Relaxed structures: Cs2Cd2SPo2

In Cs2Cd2SPo2, a fraction x of the Cs atoms was replaced by K. Every composition used one cell of 7 atoms with 2 of these sites, and the atoms and the lattice relaxed.

Cs2Cd2SPo2 (C2/m), relaxed in LDA (CP2K):
{"group": "C2/m", "cell": {"a": 14.652, "b": 4.688, "c": 8.951, "beta": 122.94}, "sites": [["Cd", "4i", 0.1887, 0, 0.0726], ["Cs", "4i", 0.0542, 0.5, 0.3018], ["Po", "4i", 0.1821, 0, 0.7317], ["S", "2a", 0, 0, 0]]}

CsKCd2SPo2 (Cm), relaxed in PBEsol (our DFT code):
{"group": "Cm", "cell": {"a": 14.649, "b": 4.656, "c": 8.75, "beta": 122.5}, "sites": [["Cd", "2a", 0.1862, 0, 0.0654], ["Cd", "2a", 0.3105, 0.5, 0.9204], ["Cs", "2a", 0.4469, 0, 0.7038], ["K", "2a", 0.0557, 0.5, 0.2964], ["Po", "2a", 0.1783, 0, 0.7152], ["Po", "2a", 0.3162, 0.5, 0.2667], ["S", "2a", 0.0063, 0, 0.0321]]}

CsKCd2SPo2 (Cm), relaxed in r2SCAN (our DFT code):
{"group": "Cm", "cell": {"a": 14.873, "b": 4.716, "c": 8.823, "beta": 121.8}, "sites": [["Cd", "2a", 0.1841, 0, 0.0658], ["Cd", "2a", 0.3125, 0.5, 0.9226], ["Cs", "2a", 0.448, 0, 0.6999], ["K", "2a", 0.0557, 0.5, 0.2975], ["Po", "2a", 0.1831, 0, 0.7203], ["Po", "2a", 0.3112, 0.5, 0.2629], ["S", "2a", 0.0054, 0, 0.031]]}

CsKCd2SPo2 (Cm), relaxed in LDA (CP2K):
{"group": "Cm", "cell": {"a": 14.511, "b": 4.626, "c": 8.573, "beta": 122.77}, "sites": [["Cd", "2a", 0.1858, 0, 0.0629], ["Cd", "2a", 0.3087, 0.5, 0.9138], ["Cs", "2a", 0.4489, 0, 0.7089], ["K", "2a", 0.0574, 0.5, 0.3014], ["Po", "2a", 0.1748, 0, 0.7035], ["Po", "2a", 0.3166, 0.5, 0.2689], ["S", "2a", 0.0077, 0, 0.0406]]}

K2Cd2SPo2 (C2/m), relaxed in PBEsol (our DFT code):
{"group": "C2/m", "cell": {"a": 14.564, "b": 4.588, "c": 8.385, "beta": 122.15}, "sites": [["Cd", "4i", 0.19, 0, 0.0765], ["K", "4i", 0.0535, 0.5, 0.2877], ["Po", "4i", 0.1775, 0, 0.7084], ["S", "2a", 0, 0, 0]]}

K2Cd2SPo2 (C2/m), relaxed in r2SCAN (our DFT code):
{"group": "C2/m", "cell": {"a": 14.759, "b": 4.64, "c": 8.412, "beta": 121.59}, "sites": [["Cd", "4i", 0.1882, 0, 0.0757], ["K", "4i", 0.0537, 0.5, 0.2912], ["Po", "4i", 0.1817, 0, 0.7107], ["S", "2a", 0, 0, 0]]}

K2Cd2SPo2 (C2/m), relaxed in LDA (CP2K):
{"group": "C2/m", "cell": {"a": 14.381, "b": 4.54, "c": 8.146, "beta": 121.66}, "sites": [["Cd", "4i", 0.1912, 0, 0.0764], ["K", "4i", 0.052, 0.5, 0.2869], ["Po", "4i", 0.1773, 0, 0.6985], ["S", "2a", 0, 0, 0]]}
